Relaxed structures from a DFT study of Co(tmeda)(C2H4)Cl adsorbed on Al/Co-terminated CoAl(110)

They can include metastable forms and reference structures, such as a clean host or a free molecule. Learned potentials proposed many of the starting structures, and made any amorphous part.

A slab (Al56C8ClCo57H20N2, net moment 1.2 μB), relaxed in rev-vdW-DF2 with the first 56 atoms held:
144
Lattice="13.9062 0 0 -4.6354 11.472 0 0 0 25" pbc="T T F"
Al 0 0 6
Al 6.953 0 6
Co 4.635 0.819 6
Co 11.589 0.819 6
Al 2.318 1.639 6
Al 9.271 1.639 6
Co 0 2.458 6
Co 6.953 2.458 6
Al 4.635 3.278 6
Al 11.589 3.278 6
Co 2.318 4.097 6
Co 9.271 4.097 6
Al 0 4.917 6
Al 6.953 4.917 6
Co -2.318 5.736 6
Co 4.635 5.736 6
Al 2.318 6.555 6
Al 9.271 6.555 6
Co 0 7.375 6
Co 6.953 7.375 6
Al -2.318 8.194 6
Al 4.635 8.194 6
Co 2.318 9.014 6
Co 9.271 9.014 6
Al 0 9.833 6
Al 6.953 9.833 6
Co -2.318 10.653 6
Co 4.635 10.653 6
Al 3.477 0 8.007
Al 10.43 0 8.007
Co 1.159 0.819 8.007
Co 8.112 0.819 8.007
Al 5.794 1.639 8.007
Al 12.747 1.639 8.007
Co 3.477 2.458 8.007
Co 10.43 2.458 8.007
Al 1.159 3.278 8.007
Al 8.112 3.278 8.007
Co -1.159 4.097 8.007
Co 5.794 4.097 8.007
Al 3.477 4.917 8.007
Al 10.43 4.917 8.007
Co 1.159 5.736 8.007
Co 8.112 5.736 8.007
Al -1.159 6.555 8.007
Al 5.794 6.555 8.007
Co 3.477 7.375 8.007
Co 10.43 7.375 8.007
Al 1.159 8.194 8.007
Al 8.112 8.194 8.007
Co -1.159 9.014 8.007
Co 5.794 9.014 8.007
Al -3.477 9.833 8.007
Al 3.477 9.833 8.007
Co 1.159 10.653 8.007
Co 8.112 10.653 8.007
Al 6.96 0.002 10.009
Co 4.649 0.83 9.979
Co 11.586 0.831 10.005
Al 2.331 1.639 10.025
Al 9.273 1.644 10.023
Co 0.015 2.443 10.046
Co 6.957 2.458 9.992
Al 4.641 3.288 10.008
Al 11.602 3.284 10.008
Co 2.308 4.094 10.006
Co 9.277 4.088 9.998
Al -0.007 4.908 10.023
Al 6.947 4.917 10.011
Co -2.309 5.726 10.006
Co 4.629 5.739 9.995
Al 2.309 6.552 10.013
Al 9.257 6.56 10.004
Co 0.001 7.365 9.992
Co 6.943 7.377 9.997
Al -2.321 8.198 9.996
Al 4.63 8.195 10.021
Co 2.32 9.014 9.995
Co 9.258 9.013 9.988
Al 0.013 9.832 10
Al 6.944 9.829 10.011
Co -2.323 10.67 10.021
Co 4.634 10.656 9.99
Al 9.272 11.458 10.03
Co 8.108 0.821 11.937
Co 3.516 2.48 11.929
Co 5.79 4.108 11.944
Co 8.083 5.739 11.933
Co 3.448 7.367 11.94
Co 10.412 7.386 11.922
Co -1.145 9.033 11.907
Co 5.79 9.017 11.95
Co 8.081 10.611 11.945
Co 1.182 10.652 11.936
Al 3.556 0.001 12.044
Co 1.178 0.82 12.036
Co 10.477 2.53 11.995
Co 1.125 5.712 11.969
Al 10.416 0.002 12.084
Al 5.812 1.647 12.128
Al 12.756 1.565 12.061
Al 1.178 3.253 12.131
Al 8.101 3.293 12.105
Co -1.232 4.096 12.098
Al 3.471 4.931 12.128
Al 10.372 5.001 12.069
Al -1.202 6.635 12.078
Al 5.774 6.561 12.138
Al 1.149 8.195 12.139
Al 8.096 8.175 12.149
Al -3.484 9.771 12.067
Al 3.479 9.827 12.133
H -0.179 5.23 12.872
C 11.458 3.41 13.647
H 10.762 2.45 13.651
C -1.044 3.14 13.899
Co 0.098 1.61 14.121
Cl -2.962 11.415 14.1
H 10.983 4.148 14.321
H 3.205 3.139 14.646
H -0.607 3.883 14.579
H 11.121 0.431 14.994
H 1.421 4.704 15.144
H 8.321 10.326 15.197
H 3.203 1.52 15.385
C 2.93 2.569 15.547
H 11.244 2.05 15.75
C 11.519 0.995 15.848
N 1.48 2.692 15.791
N 12.99 0.855 15.883
C 1.204 4.115 16.049
C 8.628 10.883 16.094
H 0.155 4.277 16.328
H -4.213 10.704 16.266
H 3.506 2.966 16.406
H 11.076 0.592 16.779
H 1.622 0.901 16.863
H 1.843 4.488 16.874
C -0.398 1.65 17.027
C 1.102 1.866 16.954
H -0.92 2.618 17.014
H 8.053 10.52 16.966
H 1.453 2.335 17.898
H 13.245 1.151 17.981

A slab (Al56C8ClCo57H20N2, net moment 2.9 μB), relaxed in rev-vdW-DF2 with the first 56 atoms held:
144
Lattice="13.9062 0 0 -4.6354 11.472 0 0 0 25" pbc="T T F"
Al 0 0 6
Al 6.953 0 6
Co 4.635 0.819 6
Co 11.589 0.819 6
Al 2.318 1.639 6
Al 9.271 1.639 6
Co 0 2.458 6
Co 6.953 2.458 6
Al 4.635 3.278 6
Al 11.589 3.278 6
Co 2.318 4.097 6
Co 9.271 4.097 6
Al 0 4.917 6
Al 6.953 4.917 6
Co -2.318 5.736 6
Co 4.635 5.736 6
Al 2.318 6.555 6
Al 9.271 6.555 6
Co 0 7.375 6
Co 6.953 7.375 6
Al -2.318 8.194 6
Al 4.635 8.194 6
Co 2.318 9.014 6
Co 9.271 9.014 6
Al 0 9.833 6
Al 6.953 9.833 6
Co -2.318 10.653 6
Co 4.635 10.653 6
Al 3.477 0 8.007
Al 10.43 0 8.007
Co 1.159 0.819 8.007
Co 8.112 0.819 8.007
Al 5.794 1.639 8.007
Al 12.747 1.639 8.007
Co 3.477 2.458 8.007
Co 10.43 2.458 8.007
Al 1.159 3.278 8.007
Al 8.112 3.278 8.007
Co -1.159 4.097 8.007
Co 5.794 4.097 8.007
Al 3.477 4.917 8.007
Al 10.43 4.917 8.007
Co 1.159 5.736 8.007
Co 8.112 5.736 8.007
Al -1.159 6.555 8.007
Al 5.794 6.555 8.007
Co 3.477 7.375 8.007
Co 10.43 7.375 8.007
Al 1.159 8.194 8.007
Al 8.112 8.194 8.007
Co -1.159 9.014 8.007
Co 5.794 9.014 8.007
Al -3.477 9.833 8.007
Al 3.477 9.833 8.007
Co 1.159 10.653 8.007
Co 8.112 10.653 8.007
Al 13.891 0.01 10.001
Co 4.65 0.798 10.012
Co 11.578 0.82 9.992
Al 2.317 1.648 10.003
Al 9.274 1.644 10.013
Co -0.005 2.459 9.992
Co 6.958 2.458 9.986
Al 4.641 3.285 10.009
Al 11.583 3.273 10.008
Co 2.322 4.098 9.989
Co 9.268 4.102 9.993
Al 0.005 4.904 10.006
Al 6.957 4.92 10.011
Co 4.644 5.736 9.99
Co 11.578 5.744 9.996
Al 2.324 6.55 9.997
Al 9.278 6.56 10.037
Co -0.013 7.39 9.999
Co 6.96 7.376 9.993
Al -2.315 8.197 10.029
Al 4.641 8.19 10.011
Co 2.306 9.025 10.019
Co 9.276 9.003 9.996
Al 6.948 9.835 10.002
Co -2.31 10.638 10.007
Co 4.633 10.654 9.991
Al 2.318 11.467 10.023
Al -0.008 9.83 10.09
Co 8.12 0.832 11.921
Co 1.139 0.851 11.916
Co 3.468 2.5 11.925
Co 10.432 2.462 11.945
Co -1.168 4.061 11.933
Co 5.806 4.117 11.942
Co 1.187 5.731 11.921
Co 8.103 5.736 11.942
Co 3.467 7.361 11.919
Co 5.809 9.025 11.937
Co 8.082 10.646 11.925
Al -1.099 6.458 12.029
Co 10.514 7.383 12.045
Al -3.55 9.907 12.026
Al 10.428 0.009 12.137
Al 3.441 0.069 12.052
Al 12.735 1.624 12.134
Al 5.788 1.692 12.072
Al 1.153 3.293 12.13
Al 8.116 3.282 12.133
Al 3.491 4.924 12.142
Al 10.431 4.903 12.113
Al 5.787 6.569 12.13
Al 1.155 8.151 12.066
Al 8.107 8.197 12.097
Al 3.527 9.796 12.087
Co 1.19 10.702 12.079
Co -1.268 8.983 12.196
C -2.686 8.518 13.678
H 10.726 7.47 13.802
Co -0.357 10.496 14.029
C -1.309 8.621 14.191
H -3.355 9.251 14.169
Cl 1.954 10.166 14.25
H 1.5 0.089 14.53
H -0.799 7.692 14.484
H 2.993 1.974 14.791
H 5.218 1.994 14.75
H -1.244 9.325 15.088
H 9.056 10.203 15.179
H 0.804 1.494 15.342
C 1.517 0.643 15.487
N 4.102 0.421 15.642
C 5.254 1.36 15.648
H 6.197 0.803 15.663
C 2.882 1.29 15.651
H 12.867 0.008 16.1
C 9.008 10.684 16.167
H 5.201 2.013 16.539
N -3.593 11.223 16.544
H 2.918 1.913 16.566
H 8.682 9.94 16.907
H 0.451 10.469 16.862
C -0.455 11.089 16.89
H -1.349 10.461 16.978
H 4.24 0.287 17.77
C 0.931 0.427 17.831
H 0.249 1.306 17.782
H 1.911 0.773 18.183
H -4.103 11.197 18.576

A slab (Al56C8ClCo57H20N2, net moment 1.6 μB), relaxed in rev-vdW-DF2 with the first 56 atoms held:
144
Lattice="13.9062 0 0 -4.6354 11.472 0 0 0 25" pbc="T T F"
Al 0 0 6
Al 6.953 0 6
Co 4.635 0.819 6
Co 11.589 0.819 6
Al 2.318 1.639 6
Al 9.271 1.639 6
Co 0 2.458 6
Co 6.953 2.458 6
Al 4.635 3.278 6
Al 11.589 3.278 6
Co 2.318 4.097 6
Co 9.271 4.097 6
Al 0 4.917 6
Al 6.953 4.917 6
Co -2.318 5.736 6
Co 4.635 5.736 6
Al 2.318 6.555 6
Al 9.271 6.555 6
Co 0 7.375 6
Co 6.953 7.375 6
Al -2.318 8.194 6
Al 4.635 8.194 6
Co 2.318 9.014 6
Co 9.271 9.014 6
Al 0 9.833 6
Al 6.953 9.833 6
Co -2.318 10.653 6
Co 4.635 10.653 6
Al 3.477 0 8.007
Al 10.43 0 8.007
Co 1.159 0.819 8.007
Co 8.112 0.819 8.007
Al 5.794 1.639 8.007
Al 12.747 1.639 8.007
Co 3.477 2.458 8.007
Co 10.43 2.458 8.007
Al 1.159 3.278 8.007
Al 8.112 3.278 8.007
Co -1.159 4.097 8.007
Co 5.794 4.097 8.007
Al 3.477 4.917 8.007
Al 10.43 4.917 8.007
Co 1.159 5.736 8.007
Co 8.112 5.736 8.007
Al -1.159 6.555 8.007
Al 5.794 6.555 8.007
Co 3.477 7.375 8.007
Co 10.43 7.375 8.007
Al 1.159 8.194 8.007
Al 8.112 8.194 8.007
Co -1.159 9.014 8.007
Co 5.794 9.014 8.007
Al -3.477 9.833 8.007
Al 3.477 9.833 8.007
Co 1.159 10.653 8.007
Co 8.112 10.653 8.007
Al 0.01 0.005 10.021
Co 4.635 0.816 9.996
Co 11.605 0.815 9.977
Al 2.323 1.638 10.006
Al 9.277 1.635 10
Co 0.007 2.459 9.989
Co 6.945 2.46 9.992
Al 4.638 3.272 10.032
Al 11.596 3.283 9.998
Co 2.32 4.091 9.988
Co 9.263 4.116 9.998
Al 0.001 4.917 10.02
Al 6.953 4.92 10.018
Co -2.317 5.739 9.993
Co 4.633 5.729 9.991
Al 2.305 6.549 9.997
Al 9.27 6.557 10.045
Co -0.003 7.374 9.993
Co 6.946 7.392 10.029
Al -2.316 8.196 10.002
Al 4.624 8.198 10.039
Co 2.314 9.008 9.992
Co 9.263 9.021 10.004
Al -0.002 9.83 10.022
Al 6.956 9.828 10.046
Co 4.653 10.624 10.017
Co -2.317 10.654 9.992
Al 2.314 11.466 10.005
Co 1.187 0.838 11.934
Co 8.101 0.778 11.924
Co 3.467 2.434 11.941
Co 10.475 2.481 11.916
Co -1.165 4.082 11.94
Co 1.174 5.744 11.941
Co 3.387 7.348 11.935
Co 10.498 7.383 11.94
Co -1.18 8.996 11.942
Co 1.168 10.658 11.944
Al 10.421 0.082 12.027
Al 8.184 3.171 12.03
Co 5.851 4.103 11.992
Co 8.059 5.693 12.038
Al 5.672 6.59 12.013
Co 8.082 10.642 12.01
Al 5.796 1.634 12.128
Al 12.769 1.633 12.105
Al 1.154 3.292 12.128
Al 3.468 4.882 12.093
Al 10.436 4.923 12.102
Al -1.131 6.533 12.141
Al 1.118 8.206 12.139
Al 8.216 8.167 12.135
Co 5.855 8.998 12.134
Al 3.461 9.812 12.089
Al -3.472 9.853 12.105
Al -1.148 11.448 12.132
H 5.517 9.607 13.615
Cl 6.899 4.967 13.876
C 7.547 10.441 13.948
Co 6.898 7.359 13.992
C 6.598 9.276 14.104
H 7.079 11.356 14.368
H 8.487 10.315 14.499
H 9.964 6.612 14.794
H 3.405 7.797 14.759
H 3.959 5.495 14.854
H 6.161 9.249 15.126
H 8.974 5.213 15.287
H 9.426 8.78 15.463
C 9.314 6.212 15.583
N 5.104 7.031 15.736
C 3.987 7.985 15.675
H 4.35 9.021 15.652
C 4.51 5.683 15.786
N 8.159 7.125 15.768
H 5.275 4.908 15.895
C 8.733 8.408 16.229
H 7.955 9.159 16.397
H 9.886 6.133 16.527
H 7.137 5.499 16.617
H 3.802 5.607 16.636
H 3.317 7.871 16.551
C 7.281 6.567 16.834
C 5.934 7.267 16.929
H 6.076 8.353 17.042
H 9.295 8.251 17.169
H 7.803 6.634 17.809
H 5.412 6.921 17.847

A slab (Al56C8ClCo57H20N2, net moment 2.1 μB), relaxed in rev-vdW-DF2 with the first 56 atoms held:
144
Lattice="13.9062 0 0 -4.6354 11.472 0 0 0 25" pbc="T T F"
Al 0 0 6
Al 6.953 0 6
Co 4.635 0.819 6
Co 11.589 0.819 6
Al 2.318 1.639 6
Al 9.271 1.639 6
Co 0 2.458 6
Co 6.953 2.458 6
Al 4.635 3.278 6
Al 11.589 3.278 6
Co 2.318 4.097 6
Co 9.271 4.097 6
Al 0 4.917 6
Al 6.953 4.917 6
Co -2.318 5.736 6
Co 4.635 5.736 6
Al 2.318 6.555 6
Al 9.271 6.555 6
Co 0 7.375 6
Co 6.953 7.375 6
Al -2.318 8.194 6
Al 4.635 8.194 6
Co 2.318 9.014 6
Co 9.271 9.014 6
Al 0 9.833 6
Al 6.953 9.833 6
Co -2.318 10.653 6
Co 4.635 10.653 6
Al 3.477 0 8.007
Al 10.43 0 8.007
Co 1.159 0.819 8.007
Co 8.112 0.819 8.007
Al 5.794 1.639 8.007
Al 12.747 1.639 8.007
Co 3.477 2.458 8.007
Co 10.43 2.458 8.007
Al 1.159 3.278 8.007
Al 8.112 3.278 8.007
Co -1.159 4.097 8.007
Co 5.794 4.097 8.007
Al 3.477 4.917 8.007
Al 10.43 4.917 8.007
Co 1.159 5.736 8.007
Co 8.112 5.736 8.007
Al -1.159 6.555 8.007
Al 5.794 6.555 8.007
Co 3.477 7.375 8.007
Co 10.43 7.375 8.007
Al 1.159 8.194 8.007
Al 8.112 8.194 8.007
Co -1.159 9.014 8.007
Co 5.794 9.014 8.007
Al -3.477 9.833 8.007
Al 3.477 9.833 8.007
Co 1.159 10.653 8.007
Co 8.112 10.653 8.007
Al 0 0.001 10.017
Al 6.956 0.003 10.02
Co 4.638 0.821 9.996
Co 11.592 0.82 9.998
Al 2.32 1.633 10.045
Al 9.267 1.64 10.003
Co 0.003 2.457 10.014
Co 6.954 2.458 9.995
Al 4.638 3.278 10.006
Al 11.595 3.296 10.047
Co 2.31 4.103 10.015
Co 9.278 4.096 10
Al -0.001 4.903 10.021
Al 6.954 4.914 10.023
Co -2.306 5.721 10.008
Co 4.636 5.735 9.994
Al 9.263 6.548 9.999
Al 2.324 6.558 10.017
Co 0.005 7.365 9.993
Co 6.949 7.372 9.994
Al -2.319 8.193 9.997
Al 4.637 8.193 10.008
Co 2.324 9.016 9.987
Co 9.257 9.016 9.987
Al 0.006 9.838 10
Al 6.95 9.83 10.028
Co -2.325 10.667 10.001
Co 4.636 10.65 9.988
Co 8.134 0.832 11.942
Co 3.545 2.453 11.948
Co 10.369 2.459 11.944
Co 5.779 4.081 11.943
Co 8.128 5.746 11.943
Co 10.389 7.337 11.916
Co 3.493 7.387 11.933
Co -1.119 9.024 11.917
Co 5.777 8.992 11.943
Co 1.157 10.645 11.941
Co 1.101 0.758 12.049
Al 12.65 1.722 12.025
Co 1.142 5.708 11.985
Al -1.23 6.623 12.045
Al -3.409 9.719 12.025
Co 8.157 10.663 11.983
Al 5.827 1.62 12.142
Al 1.25 3.193 12.114
Al 8.086 3.296 12.138
Co -1.01 4.166 12.138
Al 3.483 4.921 12.117
Al 10.447 4.904 12.126
Al 5.803 6.533 12.131
Al 1.169 8.202 12.078
Al 8.101 8.196 12.123
Al 3.473 9.848 12.125
Al 5.792 11.45 12.084
Al -1.153 11.469 12.11
C -0.126 5.371 13.597
H 0.93 5.99 13.572
Cl 9.219 11.434 13.869
Co -0.093 2.301 14.049
H -0.747 6.136 14.126
C 0.137 4.205 14.497
H 1.216 4.175 14.71
H 10.953 0.704 14.751
H 10.608 3.028 14.774
H 3.122 1.177 15.038
H -0.423 4.301 15.439
H -2.682 11.35 15.386
C 11.489 0.791 15.706
N 12.224 2.074 15.734
C 11.192 3.131 15.7
H 11.645 4.13 15.715
C 2.404 0.796 15.779
H 7.529 11.407 15.805
H 2.798 3.371 15.872
N 1.373 1.822 16.023
H 10.75 0.761 16.531
C 2.064 2.988 16.595
H 10.513 3.037 16.57
H 0.117 0.283 16.679
H 2.947 0.554 16.714
H 1.364 3.794 16.84
C 0.36 1.315 16.969
C 13.004 2.166 16.991
H -0.645 3.222 17.158
H 2.603 2.697 17.518
H 12.37 1.856 17.847
H 0.781 1.268 17.996

A slab (Al56C8ClCo57H20N2, net moment 2.5 μB), relaxed in rev-vdW-DF2 with the first 56 atoms held:
144
Lattice="13.9062 0 0 -4.6354 11.472 0 0 0 25" pbc="T T F"
Al 0 0 6
Al 6.953 0 6
Co 4.635 0.819 6
Co 11.589 0.819 6
Al 2.318 1.639 6
Al 9.271 1.639 6
Co 0 2.458 6
Co 6.953 2.458 6
Al 4.635 3.278 6
Al 11.589 3.278 6
Co 2.318 4.097 6
Co 9.271 4.097 6
Al 0 4.917 6
Al 6.953 4.917 6
Co -2.318 5.736 6
Co 4.635 5.736 6
Al 2.318 6.555 6
Al 9.271 6.555 6
Co 0 7.375 6
Co 6.953 7.375 6
Al -2.318 8.194 6
Al 4.635 8.194 6
Co 2.318 9.014 6
Co 9.271 9.014 6
Al 0 9.833 6
Al 6.953 9.833 6
Co -2.318 10.653 6
Co 4.635 10.653 6
Al 3.477 0 8.007
Al 10.43 0 8.007
Co 1.159 0.819 8.007
Co 8.112 0.819 8.007
Al 5.794 1.639 8.007
Al 12.747 1.639 8.007
Co 3.477 2.458 8.007
Co 10.43 2.458 8.007
Al 1.159 3.278 8.007
Al 8.112 3.278 8.007
Co -1.159 4.097 8.007
Co 5.794 4.097 8.007
Al 3.477 4.917 8.007
Al 10.43 4.917 8.007
Co 1.159 5.736 8.007
Co 8.112 5.736 8.007
Al -1.159 6.555 8.007
Al 5.794 6.555 8.007
Co 3.477 7.375 8.007
Co 10.43 7.375 8.007
Al 1.159 8.194 8.007
Al 8.112 8.194 8.007
Co -1.159 9.014 8.007
Co 5.794 9.014 8.007
Al -3.477 9.833 8.007
Al 3.477 9.833 8.007
Co 1.159 10.653 8.007
Co 8.112 10.653 8.007
Al 6.953 -0.001 9.995
Co 4.626 0.829 9.995
Co 11.611 0.809 10.01
Al 2.309 1.64 10.021
Al 9.267 1.649 10.01
Co 0.003 2.439 10.017
Co 6.948 2.461 9.988
Al 4.636 3.28 10.02
Al 11.586 3.282 10
Co 2.331 4.092 9.992
Co 9.267 4.095 9.991
Al -0.009 4.93 10.011
Al 6.95 4.912 9.997
Co -2.319 5.74 9.991
Co 4.633 5.738 9.987
Al 9.279 6.544 10.011
Al 2.317 6.562 10.003
Co 0.001 7.376 9.993
Co 6.951 7.379 9.998
Al -2.319 8.197 10.002
Al 4.636 8.195 10.028
Co 2.323 9.012 9.993
Co 9.261 9.032 10.024
Al 0.006 9.822 10.01
Al 6.953 9.831 10.002
Co 4.636 10.643 9.988
Co -2.34 10.676 10.028
Al 0.006 0.005 10.107
Co 8.074 0.818 11.928
Co 10.447 2.503 11.93
Co -1.202 4.095 11.928
Co 5.81 4.107 11.931
Co 8.079 5.697 11.925
Co 1.17 5.782 11.934
Co 3.454 7.37 11.94
Co 10.462 7.388 11.932
Co -1.179 8.987 11.932
Co 1.193 10.667 11.925
Al 10.35 0.098 12.026
Co 3.433 2.464 12.004
Al 1.093 3.394 12.016
Co 5.8 9.098 11.968
Al -1.079 11.385 12.034
Al 5.8 1.644 12.081
Al 12.743 1.646 12.143
Al 8.123 3.261 12.133
Al 3.472 4.93 12.102
Al 10.409 4.946 12.137
Al -1.151 6.541 12.141
Al 5.781 6.561 12.088
Al 8.175 8.071 12.057
Al 1.142 8.223 12.137
Al -3.479 9.841 12.149
Al 3.474 9.834 12.125
Co 8.007 10.627 12.069
Co 1.316 0.92 12.233
C 2.785 1.391 13.637
H 3.401 2.401 13.701
Cl 7.07 9.333 13.862
Co 9.15 11.366 14.038
C 1.416 1.546 14.125
H 3.387 0.633 14.175
H 1.095 2.572 14.36
H 10.884 1.532 14.66
H 9.916 8.192 14.772
H -2.015 9.629 14.837
H 1.167 0.89 14.996
H 6.02 11.286 15.099
H -1.087 2.718 15.332
C 11.052 0.777 15.442
N 12.501 0.667 15.725
C 9.613 8.655 15.724
N -3.882 10.077 15.736
H 8.527 8.558 15.824
C -2.403 10.085 15.761
H -2.029 11.114 15.842
C 12.935 2.011 16.166
H 10.506 1.084 16.356
H 0.078 2.01 16.484
H 10.102 8.116 16.558
H -2.027 9.508 16.628
H 7.444 10.268 16.564
C 8.058 11.146 16.81
H 12.311 2.354 17.013
C 9.512 10.742 16.958
H 0.865 0.157 17.148
H 12.317 0.08 17.771
H 9.629 10.077 17.837

A slab (Al56C8ClCo57H20N2, net moment 1.8 μB), relaxed in rev-vdW-DF2 with the first 56 atoms held:
144
Lattice="13.9062 0 0 -4.6354 11.472 0 0 0 25" pbc="T T F"
Al 0 0 6
Al 6.953 0 6
Co 4.635 0.819 6
Co 11.589 0.819 6
Al 2.318 1.639 6
Al 9.271 1.639 6
Co 0 2.458 6
Co 6.953 2.458 6
Al 4.635 3.278 6
Al 11.589 3.278 6
Co 2.318 4.097 6
Co 9.271 4.097 6
Al 0 4.917 6
Al 6.953 4.917 6
Co -2.318 5.736 6
Co 4.635 5.736 6
Al 2.318 6.555 6
Al 9.271 6.555 6
Co 0 7.375 6
Co 6.953 7.375 6
Al -2.318 8.194 6
Al 4.635 8.194 6
Co 2.318 9.014 6
Co 9.271 9.014 6
Al 0 9.833 6
Al 6.953 9.833 6
Co -2.318 10.653 6
Co 4.635 10.653 6
Al 3.477 0 8.007
Al 10.43 0 8.007
Co 1.159 0.819 8.007
Co 8.112 0.819 8.007
Al 5.794 1.639 8.007
Al 12.747 1.639 8.007
Co 3.477 2.458 8.007
Co 10.43 2.458 8.007
Al 1.159 3.278 8.007
Al 8.112 3.278 8.007
Co -1.159 4.097 8.007
Co 5.794 4.097 8.007
Al 3.477 4.917 8.007
Al 10.43 4.917 8.007
Co 1.159 5.736 8.007
Co 8.112 5.736 8.007
Al -1.159 6.555 8.007
Al 5.794 6.555 8.007
Co 3.477 7.375 8.007
Co 10.43 7.375 8.007
Al 1.159 8.194 8.007
Al 8.112 8.194 8.007
Co -1.159 9.014 8.007
Co 5.794 9.014 8.007
Al -3.477 9.833 8.007
Al 3.477 9.833 8.007
Co 1.159 10.653 8.007
Co 8.112 10.653 8.007
Co 4.634 0.813 9.989
Co 11.595 0.812 9.988
Al 2.314 1.639 10.008
Al 9.263 1.652 10.027
Co 6.956 2.437 10.01
Co 0.014 2.464 10.003
Al 4.631 3.275 10.009
Al 11.601 3.292 10.006
Co 2.309 4.087 10.007
Co 9.278 4.094 9.984
Al 0.01 4.92 10.017
Al 6.952 4.91 10.003
Co -2.308 5.745 9.984
Co 4.635 5.736 9.988
Al 2.317 6.552 10.006
Al 9.282 6.551 10.003
Co 0.001 7.382 9.988
Co 6.952 7.382 10.001
Al -2.314 8.203 10.006
Al 4.639 8.187 10.026
Co 2.313 9.01 9.986
Co 9.253 9.045 10.023
Al -0.007 9.832 10.012
Al 6.954 9.834 10.026
Co 4.629 10.638 10.005
Co -2.331 10.655 9.99
Al 2.313 11.47 10.037
Al 13.892 0.001 10.064
Co 1.189 0.847 11.947
Co 3.454 2.457 11.926
Co 10.472 2.512 11.933
Co -1.133 4.131 11.938
Co 5.789 4.091 11.933
Co 1.171 5.734 11.933
Co 8.106 5.727 11.92
Co 3.463 7.358 11.937
Co 10.46 7.396 11.923
Co -1.166 9.009 11.943
Co 1.135 10.632 11.94
Al 10.351 0.032 11.961
Co 8.078 0.886 12.026
Al 12.795 1.696 12.037
Al 8.173 8.121 12.032
Co 5.821 9.037 12.017
Al 5.757 1.643 12.117
Al 8.108 3.321 12.086
Al 3.477 4.907 12.096
Al 10.438 4.954 12.08
Al 5.791 6.529 12.091
Al -1.143 6.563 12.127
Al 1.146 8.182 12.133
Al 3.449 9.803 12.065
Al -3.471 9.851 12.111
Al -1.16 11.463 12.106
Co 7.983 10.639 12.231
Al 1.171 3.307 12.458
C 7.203 9.295 13.658
H 6.062 9.125 13.783
Co 11.467 0.92 13.87
H 7.723 8.417 14.105
Cl 8.975 0.553 14.164
C 7.663 10.563 14.249
H -1.266 3.764 14.365
H 10.307 3.832 14.628
H 3.394 3.012 14.655
H 0.076 1.544 14.794
H 2.477 1.495 14.809
N 1.291 3.247 14.791
H 8.596 10.49 14.825
H 2.265 5.108 14.947
H 6.86 11.017 14.94
H 0.498 5.211 14.977
C 2.536 2.537 15.154
C -1.161 3.236 15.334
C 1.356 4.622 15.327
C 0.161 2.483 15.374
N 11.558 2.347 15.468
C 10.372 3.235 15.547
H 9.462 2.631 15.637
H -1.199 3.993 16.143
H 2.684 2.56 16.251
H 0.421 2.216 16.418
H 10.463 3.91 16.419
H 1.386 4.611 16.433
H 12.473 0.888 16.727
C 11.628 1.587 16.739
H 10.698 1.016 16.861
H 11.741 2.276 17.599
